Relaxed structures from a DFT study of these cases:
- an O vacancy with added H near the interface of amorphous Al2O3 on amorphous InGaZnO4
- an O vacancy near the interface of amorphous Al2O3 on amorphous InGaZnO4

They can include metastable forms and reference structures, such as a clean host or a free molecule. Learned potentials proposed many of the starting structures, and made any amorphous part.

A periodic cell (Al52Ga20HIn20O157Zn20, charge +1), relaxed in r2SCAN:
270
Lattice="11 0 0 0 11 0 0 0 25.6374" pbc="T T T"
O 7.602 9.436 0.223
O 0.325 9.873 0.184
Ga 8.326 3.706 0.284
Zn 6.96 0.231 0.522
In 2.606 3.912 0.456
Zn 3.579 0.492 0.622
O 5.729 7.167 0.669
In 9.473 9.012 0.951
Ga 5.746 5.274 1.076
O 8.99 5.261 1.124
In 10.964 6.088 1.107
In 3.598 7.44 1.08
O 1.412 7.668 1.108
O 5.93 3.153 1.179
O 3.887 5.327 1.31
O 9.149 2.591 1.543
O 3.147 2.14 1.613
Zn 0.057 2.86 1.597
O 3.365 9.795 1.595
O 0.512 0.94 1.684
Zn 1.487 9.582 1.781
O 0.986 4.461 2.119
O 5.933 0.183 2.268
O 8.995 10.494 2.386
Ga 5.755 2.005 2.55
O 9.71 7.493 2.494
O 6.442 5.529 2.856
Zn 8.471 5.816 2.967
Ga 10.518 0.284 3.05
O 4.328 7.654 3.111
Ga 2.889 2.008 3.409
Zn 8.896 2.831 3.401
O 0.511 9.707 3.486
In 4.216 9.793 3.485
O 1.17 6.697 3.721
O 7.242 1.874 3.774
In 7.518 10.662 3.812
O 4.631 2.624 3.867
Zn 5.023 4.577 3.913
Ga 1.476 4.857 3.895
Ga 10.834 7.938 3.903
O 1.556 2.947 4.236
O 3.024 0.389 4.338
O 9.401 4.457 4.319
In 6.021 7.287 4.342
O 10.11 1.464 4.374
Zn 2.984 7.024 4.406
O 3.272 5.075 4.525
O 5.985 9.455 4.519
O 7.94 6.917 4.971
O 2.964 8.821 5.13
Zn 1.58 10.166 5.13
H 5.682 0.207 5.335
Ga 6.655 2.518 5.43
Zn 10.81 3.291 5.379
O 6.247 4.284 5.439
O 8.499 10.244 5.618
O 10.605 8.082 5.683
O 0.993 4.868 5.884
O 5.792 0.933 5.98
In 8.256 5.024 6.023
O 4.979 6.829 6.137
In 2.751 3.574 6.195
Zn 3.545 1.015 6.327
O 8.257 2.542 6.342
In 9.748 0.768 6.435
In 8.709 8.286 6.592
Zn 0.352 6.517 6.688
O 0.601 10.669 6.662
In 3.808 8.294 6.988
O 10.871 2.473 7.105
O 4.204 10.41 7.274
Zn 5.532 5.412 7.429
O 9.461 6.293 7.362
O 1.693 7.738 7.616
In 6.483 10.782 7.713
O 4.042 4.18 7.751
O 7.055 8.764 7.808
O 7.319 4.634 7.884
Ga 0.744 9.358 7.913
O 8.463 0.513 8.153
In 7.944 2.661 8.484
O 5.997 1.851 8.59
O 10.047 9.055 8.644
Ga 4.338 2.678 8.749
In 0.23 3.071 9.031
Zn 8.566 5.59 9.032
O 4.127 8.422 9.07
Ga 3.852 10.323 9.156
O 3.364 1.181 9.32
O 5.707 6.187 9.287
O 1.906 9.812 9.336
O 9.343 3.81 9.591
Zn 2.21 7.706 9.62
In 6.248 8.171 9.69
O 10.936 1.182 9.835
O 5.729 10.386 9.755
O 1.806 3.898 9.99
In 9.334 10.95 9.994
Zn 1.652 0.491 10.233
O 8.268 7.09 10.246
Ga 9.945 7.93 10.167
O 4.547 3.493 10.446
O 0.453 6.946 10.377
Ga 4.672 5.343 10.507
Zn 6.1 1.187 10.573
O 8.006 1.513 10.584
O 3.156 6.485 10.812
Ga 2.909 2.988 11.281
O 9.734 9.398 11.327
In 1.263 5.404 11.603
In 9.124 2.827 11.736
O 2.184 1.415 11.807
O 3.323 9.413 11.872
Zn 7.535 6.305 12.015
Ga 4.188 7.593 12.019
O 5.849 8.559 11.966
O 10.92 3.748 12.104
O 5.429 6.007 12.106
O 5.179 1.261 12.238
O 8.109 4.548 12.397
O 2.862 4.297 12.531
Zn 4.913 10.381 12.482
O 10.101 1.151 12.828
Ga 0.921 1.293 13.12
Ga 9.776 8.954 13.128
O 8.271 7.78 13.215
O 0.519 8.266 13.42
Ga 2.232 9.139 13.361
Zn 4.331 4.949 13.51
O 3.221 7.369 13.534
Ga 5.914 2.068 13.688
O 0.606 5.603 13.66
O 7.77 2.215 13.773
Ga 6.665 8.476 13.771
Al 10.977 4.004 13.873
O 5.859 3.869 14.011
O 1.469 10.765 13.96
Al 7.736 4.091 14.065
O 6.222 10.233 14.069
O 1 2.654 14.324
O 9.479 9.943 14.619
Al 0.637 6.981 14.668
In 9.276 1.071 14.815
O 9.462 3.873 14.817
O 7.457 5.611 15.033
O 3.118 9.272 15.103
O 5.727 7.647 15.222
Al 3.64 7.546 15.345
O 5.303 1.481 15.373
O 4.129 5.737 15.374
O 10.197 7.245 15.623
Al 1.953 10.465 15.688
Al 6.163 10.962 15.68
O 3.069 3.441 15.831
Al 5.832 5.726 15.848
O 1.968 6.799 15.764
Al 1.393 2.563 16.091
Al 2.466 5.085 16.123
Al 8.631 6.508 16.063
Al 9.831 8.987 16.097
O 7.809 0.31 16.227
O 2.252 1.044 16.295
O 10.533 1.895 16.411
Al 4.588 2.791 16.415
O 0.694 4.292 16.362
O 8.182 8.265 16.363
O 0.476 9.673 16.379
Al 9.847 3.598 16.66
O 5.748 4.124 16.774
O 5.523 9.781 16.802
Al 6.512 8.253 16.937
O 8.073 2.801 17.201
O 8.911 5.145 17.188
O 3.962 7.702 17.294
O 6.646 6.426 17.365
Al 7.286 4.303 17.619
O 2.725 10.194 17.68
Al 7.901 1.159 17.775
O 4.298 1.957 17.928
O 2.596 5.241 17.884
Al 4.188 9.343 17.855
Al 2.637 1.079 18.142
O 1.53 2.559 18.094
Al 0.984 9.59 18.087
Al 2.753 6.905 18.348
O 10.28 3.495 18.509
Al 1.128 4.335 18.496
O 10.173 9.089 18.525
O 6.486 0.548 18.645
O 1.383 7.964 18.576
O 9.328 0.815 18.747
Al 10.888 1.803 18.695
O 6.749 8.523 18.717
O 0.857 0.198 18.846
O 0.098 5.763 18.827
Al 7.205 6.803 19.139
Al 9.455 5.048 19.196
O 7.463 4.741 19.321
O 8.937 6.839 19.335
Al 10.691 7.436 19.258
Al 5.122 1.527 19.467
O 4.56 9.361 19.634
Al 9.488 10.298 19.639
Al 6.391 9.988 19.787
O 3.345 0.895 19.883
O 3.473 6.772 19.956
O 1.851 4.271 20.288
O 6.001 2.809 20.442
O 5.964 6.4 20.352
O 0.437 1.897 20.477
O 8.004 10.185 20.505
Al 0.977 0.182 20.721
Al 4.859 7.773 20.744
Al 6.167 4.63 20.769
O 2.082 9.747 20.837
O 5.583 0.364 20.879
O 9.785 4.705 20.916
Al 3.763 10.476 20.932
Al 2.954 5.465 21.015
O 0.123 7.457 20.983
O 10.452 10.338 21.075
Al 1.324 3.02 21.422
O 6.211 8.788 21.467
O 4.385 4.573 21.611
Al 1.691 8.148 21.743
Al 6.621 1.666 21.794
Al 0.085 5.759 21.778
O 3.634 8.24 22.015
O 1.85 6.267 22.142
Al 7.616 9.61 22.125
O 8.293 2.334 22.22
O 7.206 4.841 22.289
Al 8.896 4.188 22.361
O 1.014 0.431 22.537
O 2.707 2.454 22.467
O 0.458 3.967 22.603
O 3.883 10.925 22.737
Al 4.162 3.364 22.887
Al 10.633 10.203 22.857
O 7.021 0.096 23.004
O 9.077 9.052 22.986
O 5.637 2.402 23.107
O 9.805 5.903 23.065
Al 2.489 0.853 23.274
O 0.794 8.818 23.251
O 5.056 6.421 23.628
Al 4.174 7.89 23.629
Al 6.604 5.729 23.702
Al 9.298 7.425 23.72
Al 5.369 10.806 23.695
Al 8.737 1.7 23.829
O 10.019 0.502 24.177
O 9.344 3.517 24.19
O 7.612 7.127 24.201
O 5.388 9.11 24.244
Al 0.132 3.913 24.291
O 4.088 3.456 24.665
O 2.872 8.023 24.776
O 2.187 0.51 24.933
Al 5.744 2.637 24.995
Al 1.091 8.347 24.969
O 7.533 1.93 25.136
O 6.713 4.572 25.093
O 5.219 0.793 25.186
O 1.033 5.128 25.168
O 10.308 7.605 25.182
Al 6.574 8.188 25.19
O 0.635 2.556 25.302
Al 0.482 0.716 25.451

A periodic cell (Al52Ga20HIn20O157Zn20, charge +1), relaxed in r2SCAN:
270
Lattice="11 0 0 0 11 0 0 0 25.6374" pbc="T T T"
O 0.307 10.049 0.127
Ga 8.392 3.673 0.215
O 7.622 9.475 0.231
In 2.64 3.939 0.51
Zn 6.963 0.252 0.624
Zn 3.607 0.508 0.63
O 5.727 7.193 0.71
In 9.479 9.081 1.04
O 9.012 5.211 1.139
Ga 5.726 5.292 1.099
In 3.561 7.512 1.101
O 1.355 7.767 1.115
O 5.843 3.17 1.187
In 10.994 6.066 1.174
O 3.868 5.395 1.281
O 9.181 2.512 1.484
Zn 0.094 2.645 1.47
O 3.156 2.161 1.596
O 3.363 9.825 1.615
Zn 1.458 9.823 1.761
O 0.977 4.309 2.111
O 5.915 0.226 2.326
O 0.831 0.96 2.268
O 9.681 7.479 2.488
O 8.955 10.533 2.508
Ga 5.745 2.039 2.563
O 6.418 5.492 2.88
Zn 8.469 5.801 2.973
O 4.281 7.635 3.101
Ga 2.361 1.731 3.195
Ga 10.47 0.228 3.272
Zn 8.936 2.87 3.317
O 0.49 9.63 3.511
In 4.255 9.773 3.514
O 1.117 6.592 3.604
O 7.241 2.024 3.751
O 4.47 2.645 3.775
Ga 1.461 4.761 3.895
Ga 10.833 7.874 3.89
Zn 5.01 4.604 4.035
In 7.401 10.802 4.005
O 3.013 0.35 4.298
O 1.508 2.89 4.333
O 9.387 4.462 4.309
Zn 2.923 6.981 4.347
In 6.029 7.237 4.296
O 6.051 9.31 4.413
O 9.997 1.479 4.492
O 3.233 5.054 4.518
H 4.594 2.21 4.636
O 7.958 6.878 4.958
O 2.965 8.752 5.133
Zn 1.614 10.107 5.139
Zn 10.707 3.307 5.433
Ga 6.834 2.491 5.545
O 6.259 4.218 5.48
O 10.619 8.02 5.671
O 8.49 10.274 5.724
O 5.918 0.932 5.798
O 0.965 4.848 5.883
In 8.257 5.043 6.045
O 5.013 6.766 6.112
Zn 3.81 0.951 6.214
In 2.63 3.416 6.227
O 8.441 2.652 6.427
In 9.834 0.771 6.54
In 8.723 8.258 6.559
Zn 0.367 6.484 6.713
O 0.613 10.607 6.652
In 3.839 8.223 6.967
O 0.125 2.438 7.116
O 4.291 10.35 7.211
Zn 5.499 5.35 7.419
O 9.469 6.283 7.387
In 6.543 10.76 7.497
O 1.702 7.704 7.63
O 3.978 4.14 7.724
O 7.075 8.734 7.756
O 7.303 4.631 7.911
Ga 0.766 9.326 7.928
O 8.479 0.549 8.174
In 7.927 2.671 8.55
O 6.005 1.844 8.566
Ga 4.354 2.666 8.729
O 10.066 9.065 8.665
Zn 8.555 5.597 9.04
O 4.138 8.409 9.046
In 0.24 3.072 9.064
Ga 3.91 10.318 9.08
O 3.403 1.155 9.303
O 5.699 6.191 9.269
O 1.947 9.81 9.316
O 9.356 3.82 9.609
Zn 2.232 7.714 9.625
In 6.264 8.182 9.632
O 5.784 10.36 9.666
O 10.957 1.172 9.85
O 1.81 3.921 10.016
In 9.339 10.954 10.006
Zn 1.696 0.488 10.21
Ga 9.951 7.935 10.174
O 8.267 7.101 10.251
O 4.553 3.505 10.43
O 0.464 6.965 10.404
Zn 6.107 1.123 10.512
Ga 4.679 5.354 10.499
O 8.008 1.52 10.606
O 3.166 6.495 10.826
Ga 2.929 3.007 11.28
O 9.728 9.402 11.34
In 1.277 5.415 11.611
In 9.117 2.843 11.746
O 2.198 1.433 11.795
O 3.33 9.422 11.877
Zn 7.532 6.322 12.007
Ga 4.2 7.607 12.019
O 5.856 8.572 11.976
O 10.914 3.767 12.109
O 5.438 6.015 12.105
O 5.214 1.258 12.204
O 8.113 4.57 12.414
O 2.872 4.3 12.547
Zn 4.926 10.388 12.469
O 10.108 1.169 12.828
Ga 0.93 1.323 13.1
Ga 9.777 8.959 13.133
O 8.278 7.78 13.237
O 0.526 8.282 13.43
Ga 2.238 9.155 13.354
Zn 4.347 4.964 13.504
O 3.231 7.387 13.541
Ga 5.934 2.072 13.654
O 0.63 5.608 13.681
O 7.787 2.236 13.781
Ga 6.668 8.489 13.766
Al 10.966 4.023 13.869
O 1.468 10.788 13.945
O 5.86 3.868 14.018
Al 7.736 4.108 14.078
O 6.237 10.246 14.072
O 0.982 2.67 14.332
O 9.48 9.953 14.623
Al 0.65 6.998 14.671
In 9.294 1.082 14.809
O 9.465 3.912 14.838
O 7.452 5.624 15.052
O 3.109 9.293 15.112
O 5.73 7.666 15.233
O 5.311 1.497 15.345
Al 3.644 7.567 15.343
O 4.132 5.754 15.378
O 10.211 7.262 15.628
Al 1.937 10.49 15.666
Al 6.176 10.986 15.672
O 3.06 3.457 15.828
O 1.973 6.82 15.78
Al 5.83 5.754 15.86
Al 1.379 2.581 16.093
Al 2.478 5.104 16.124
Al 8.649 6.518 16.054
Al 9.832 9 16.099
O 7.821 0.337 16.227
O 2.232 1.06 16.294
O 10.524 1.917 16.422
Al 4.601 2.818 16.372
O 0.698 4.305 16.415
O 8.188 8.269 16.37
O 0.471 9.704 16.381
Al 9.839 3.618 16.682
O 5.749 4.146 16.778
O 5.531 9.809 16.803
Al 6.514 8.271 16.934
O 8.074 2.841 17.219
O 8.918 5.177 17.21
O 3.963 7.73 17.296
O 6.635 6.445 17.387
Al 7.283 4.348 17.63
O 2.719 10.227 17.697
Al 7.919 1.193 17.765
Al 4.184 9.374 17.839
O 4.301 1.97 17.876
O 2.604 5.265 17.887
Al 2.65 1.103 18.125
O 1.528 2.561 18.124
Al 0.98 9.62 18.084
Al 2.747 6.933 18.338
O 10.281 3.509 18.543
Al 1.124 4.36 18.476
O 10.167 9.1 18.511
O 6.499 0.581 18.629
O 1.389 8.003 18.593
Al 10.899 1.821 18.735
O 6.761 8.556 18.714
O 9.329 0.843 18.765
O 0.098 5.783 18.847
O 0.843 0.201 18.901
Al 7.214 6.837 19.145
Al 9.457 5.067 19.237
O 7.463 4.783 19.338
Al 10.698 7.457 19.271
Al 5.122 1.568 19.407
O 8.944 6.865 19.377
O 4.56 9.4 19.625
Al 9.491 10.31 19.62
Al 6.403 10.025 19.762
O 3.388 0.928 19.853
O 3.463 6.806 19.95
O 1.86 4.296 20.273
O 5.944 2.889 20.375
O 5.96 6.455 20.356
O 8.015 10.176 20.502
O 0.452 1.894 20.552
Al 4.835 7.805 20.742
Al 0.963 0.199 20.778
Al 6.148 4.696 20.768
O 5.628 0.426 20.86
Al 3.807 10.528 20.906
O 9.781 4.7 20.96
Al 2.945 5.498 21.009
O 0.149 7.49 20.99
O 2.111 9.838 20.95
O 10.461 10.336 21.065
Al 1.345 3.07 21.422
O 6.158 8.846 21.467
O 4.372 4.612 21.615
Al 6.546 1.789 21.698
Al 0.08 5.78 21.816
Al 1.711 8.149 21.78
O 3.623 8.22 22.036
Al 7.592 9.58 22.102
O 8.211 2.327 22.178
O 1.85 6.278 22.154
O 7.177 4.86 22.297
O 2.737 2.427 22.403
Al 8.858 4.174 22.397
O 0.519 3.996 22.628
O 3.972 10.916 22.703
O 0.961 0.421 22.767
Al 10.506 10.034 22.791
Al 4.147 3.398 22.887
O 9.023 8.932 22.907
O 7.095 0.085 23.065
O 5.614 2.413 23.086
O 9.821 5.938 23.084
Al 2.598 0.844 23.225
O 0.757 8.794 23.264
Al 8.422 1.379 23.684
Al 6.581 5.722 23.739
O 5.032 6.408 23.657
Al 4.169 7.885 23.656
Al 5.409 10.797 23.732
Al 9.269 7.393 23.794
O 9.817 0.331 23.962
O 9.3 3.603 24.143
Al 0.08 3.851 24.287
O 7.59 7.106 24.263
O 5.406 9.101 24.256
O 4.062 3.457 24.654
Al 0.491 0.626 24.754
O 2.847 8.06 24.779
O 2.295 0.541 24.884
Al 5.73 2.667 25.013
Al 1.06 8.398 25.011
O 7.509 1.925 25.124
O 6.691 4.549 25.108
O 5.242 0.799 25.194
O 0.456 2.356 25.179
O 0.993 5.008 25.229
O 10.281 7.68 25.23
Al 6.587 8.204 25.245

A periodic cell (Al52Ga20HIn20O157Zn20, charge +1), relaxed in r2SCAN:
270
Lattice="11 0 0 0 11 0 0 0 25.6374" pbc="T T T"
O 7.585 9.456 0.218
O 0.28 9.875 0.213
Ga 8.309 3.722 0.296
In 2.587 3.92 0.455
Zn 6.93 0.236 0.584
Zn 3.549 0.486 0.616
O 5.719 7.168 0.671
In 9.43 9.028 1.013
Ga 5.721 5.27 1.077
O 8.976 5.27 1.149
In 10.954 6.094 1.123
In 3.574 7.447 1.071
O 1.392 7.679 1.115
O 5.896 3.158 1.174
O 3.865 5.336 1.282
O 9.148 2.593 1.523
O 3.069 2.134 1.574
Zn 0.061 2.855 1.604
O 3.36 9.8 1.6
O 0.448 0.926 1.7
Zn 1.482 9.6 1.796
O 0.981 4.456 2.134
O 5.895 0.219 2.322
O 9.724 7.495 2.506
O 8.892 10.465 2.503
Ga 5.766 2.047 2.581
O 6.431 5.484 2.854
Zn 8.497 5.814 3.006
Ga 10.446 0.258 3.065
O 4.293 7.628 3.078
Ga 2.867 1.999 3.37
Zn 8.933 2.848 3.386
O 0.508 9.717 3.501
In 4.286 9.784 3.471
O 1.156 6.676 3.739
O 7.26 1.982 3.762
O 4.578 2.646 3.837
Ga 1.474 4.836 3.92
Ga 10.854 7.95 3.906
Zn 5.023 4.554 3.965
In 7.385 10.772 3.984
O 3.069 0.385 4.296
O 1.564 2.923 4.255
O 9.47 4.446 4.321
In 6.034 7.199 4.261
O 10.1 1.445 4.401
Zn 2.971 7.026 4.37
O 6.05 9.275 4.422
O 3.269 5.077 4.543
O 7.971 6.82 4.923
O 2.978 8.828 5.108
Zn 1.64 10.23 5.115
Zn 10.831 3.256 5.389
Ga 6.697 2.491 5.497
O 6.256 4.259 5.481
O 10.61 8.066 5.688
O 8.438 10.245 5.732
O 5.931 0.877 5.834
O 1.019 4.83 5.912
In 8.296 4.964 6.029
Zn 3.932 1.021 6.116
O 5.031 6.796 6.104
In 2.8 3.526 6.2
O 8.345 2.592 6.361
In 9.786 0.746 6.455
In 8.694 8.204 6.509
O 0.611 10.634 6.641
Zn 0.37 6.487 6.669
In 3.865 8.278 6.913
O 10.966 2.421 7.108
O 4.278 10.403 7.263
Zn 5.576 5.41 7.405
O 9.485 6.267 7.361
In 6.587 10.708 7.47
O 1.714 7.715 7.596
O 4.034 4.236 7.8
O 7.09 8.68 7.751
O 7.349 4.62 7.905
Ga 0.779 9.333 7.887
O 8.483 0.527 8.161
In 7.982 2.656 8.505
O 6.039 1.868 8.654
O 10.113 9.102 8.705
Ga 4.473 2.779 8.781
In 0.24 3.062 9.016
Zn 8.597 5.589 9.036
O 4.177 8.316 9.004
Ga 3.953 10.186 9.102
O 5.771 6.143 9.305
O 2.008 9.815 9.277
Zn 2.241 7.61 9.544
O 3.582 1.106 9.556
O 9.379 3.814 9.621
In 6.318 8.134 9.642
O 5.822 10.3 9.66
O 0.012 1.166 9.841
O 1.711 4.017 10.015
In 9.391 10.943 9.973
Ga 9.959 7.964 10.199
Zn 1.631 0.337 10.325
O 8.298 7.095 10.258
O 0.465 6.983 10.385
Zn 6.275 1.015 10.532
H 3.866 1.177 10.492
O 4.426 3.527 10.507
Ga 4.674 5.369 10.506
O 8.105 1.513 10.595
O 3.164 6.492 10.819
Ga 2.734 3.158 11.332
O 9.74 9.42 11.367
In 1.137 5.479 11.678
O 2.186 1.473 11.759
In 9.174 2.841 11.778
O 3.329 9.436 11.844
Zn 7.559 6.314 12.03
Ga 4.201 7.598 12.003
O 5.862 8.551 11.977
O 5.214 1.202 12.131
O 5.43 6.006 12.117
O 10.967 3.714 12.232
O 8.111 4.551 12.398
Zn 4.939 10.34 12.505
O 2.747 4.392 12.639
O 10.095 1.098 12.822
Ga 0.908 1.29 13.082
O 8.289 7.792 13.244
Ga 9.773 9.005 13.176
Ga 2.248 9.132 13.349
O 0.516 8.307 13.449
Zn 4.329 4.964 13.497
O 3.228 7.392 13.519
Ga 5.892 2.042 13.615
O 7.742 2.187 13.72
O 0.422 5.685 13.668
Ga 6.672 8.467 13.784
O 1.525 10.781 13.913
O 5.833 3.84 13.97
Al 0.03 4.024 14.058
Al 7.71 4.067 14.051
O 6.228 10.227 14.073
O 1 2.571 14.333
Al 0.593 7.031 14.705
O 9.48 9.966 14.687
In 9.268 1.098 14.815
O 9.405 3.771 14.831
O 7.449 5.602 15.023
O 3.137 9.283 15.098
O 5.715 7.642 15.225
O 5.274 1.477 15.317
Al 3.637 7.552 15.337
O 4.118 5.741 15.367
Al 1.966 10.482 15.649
O 1.964 6.809 15.738
O 10.192 7.281 15.709
Al 6.149 10.973 15.673
O 3.064 3.448 15.823
Al 5.821 5.733 15.837
Al 1.405 2.56 16.081
O 0.647 4.303 16.078
Al 2.437 5.087 16.089
Al 8.61 6.531 16.062
O 7.783 0.357 16.222
Al 9.823 9.019 16.197
O 2.263 1.044 16.296
Al 4.588 2.79 16.381
O 8.146 8.284 16.354
O 0.51 9.686 16.354
O 10.538 1.894 16.477
Al 9.81 3.595 16.661
O 5.747 4.123 16.744
O 5.513 9.787 16.797
Al 6.489 8.255 16.935
O 8.067 2.823 17.24
O 8.907 5.159 17.179
O 3.945 7.698 17.297
O 6.639 6.418 17.361
Al 7.269 4.333 17.615
O 2.741 10.209 17.694
Al 7.877 1.175 17.782
O 4.31 1.967 17.906
O 2.511 5.241 17.856
Al 4.188 9.34 17.859
Al 2.647 1.097 18.129
O 1.538 2.608 18.053
Al 1.012 9.614 18.057
Al 2.723 6.903 18.34
O 10.14 9.113 18.434
O 10.311 3.533 18.487
O 6.472 0.547 18.645
Al 10.875 1.806 18.616
Al 1.141 4.328 18.63
O 1.363 7.984 18.563
O 9.31 0.826 18.74
O 6.718 8.519 18.715
O 0.853 0.218 18.812
O 0.105 5.772 18.858
Al 7.189 6.806 19.143
Al 9.445 5.069 19.188
Al 10.683 7.456 19.24
O 7.455 4.768 19.32
O 8.931 6.864 19.308
Al 5.118 1.542 19.459
O 4.541 9.366 19.639
Al 9.468 10.303 19.612
Al 6.371 9.988 19.792
O 3.339 0.926 19.87
O 3.449 6.757 19.945
O 1.864 4.258 20.332
O 0.433 1.921 20.426
O 5.997 2.82 20.44
O 5.942 6.406 20.353
O 7.993 10.175 20.491
Al 0.96 0.204 20.691
Al 4.835 7.779 20.743
Al 6.154 4.639 20.782
O 2.074 9.774 20.832
O 5.565 0.374 20.873
O 9.763 4.726 20.91
Al 3.753 10.508 20.925
O 0.104 7.492 20.97
O 10.447 10.335 21.038
Al 2.944 5.48 21.052
Al 1.291 3 21.453
O 6.19 8.796 21.459
O 4.373 4.576 21.626
Al 1.669 8.175 21.749
Al 6.608 1.669 21.801
Al 0.048 5.791 21.779
O 3.605 8.226 22.013
O 1.809 6.28 22.143
Al 7.597 9.614 22.12
O 8.279 2.34 22.228
O 7.192 4.851 22.295
Al 8.887 4.199 22.37
O 0.982 0.471 22.504
O 2.684 2.457 22.485
O 0.406 3.962 22.606
O 3.864 10.931 22.735
Al 10.609 10.222 22.838
Al 4.146 3.36 22.897
O 6.997 0.098 22.992
O 9.063 9.063 22.97
O 5.619 2.396 23.109
O 9.776 5.93 23.059
Al 2.458 0.845 23.276
O 0.774 8.85 23.253
O 5.032 6.423 23.622
Al 4.149 7.892 23.633
Al 6.585 5.74 23.71
Al 9.274 7.447 23.737
Al 5.351 10.81 23.703
Al 8.716 1.709 23.843
O 10 0.507 24.165
O 9.318 3.531 24.199
O 7.585 7.147 24.197
O 5.364 9.112 24.244
Al 0.108 3.902 24.303
O 4.074 3.453 24.668
O 2.837 8.029 24.769
O 2.144 0.475 24.926
Al 5.725 2.628 25.006
Al 1.053 8.365 24.984
O 7.509 1.927 25.147
O 6.704 4.583 25.098
O 5.2 0.787 25.198
O 1.003 5.123 25.174
O 10.277 7.622 25.197
Al 6.556 8.202 25.2
O 0.614 2.542 25.301
Al 0.445 0.708 25.466
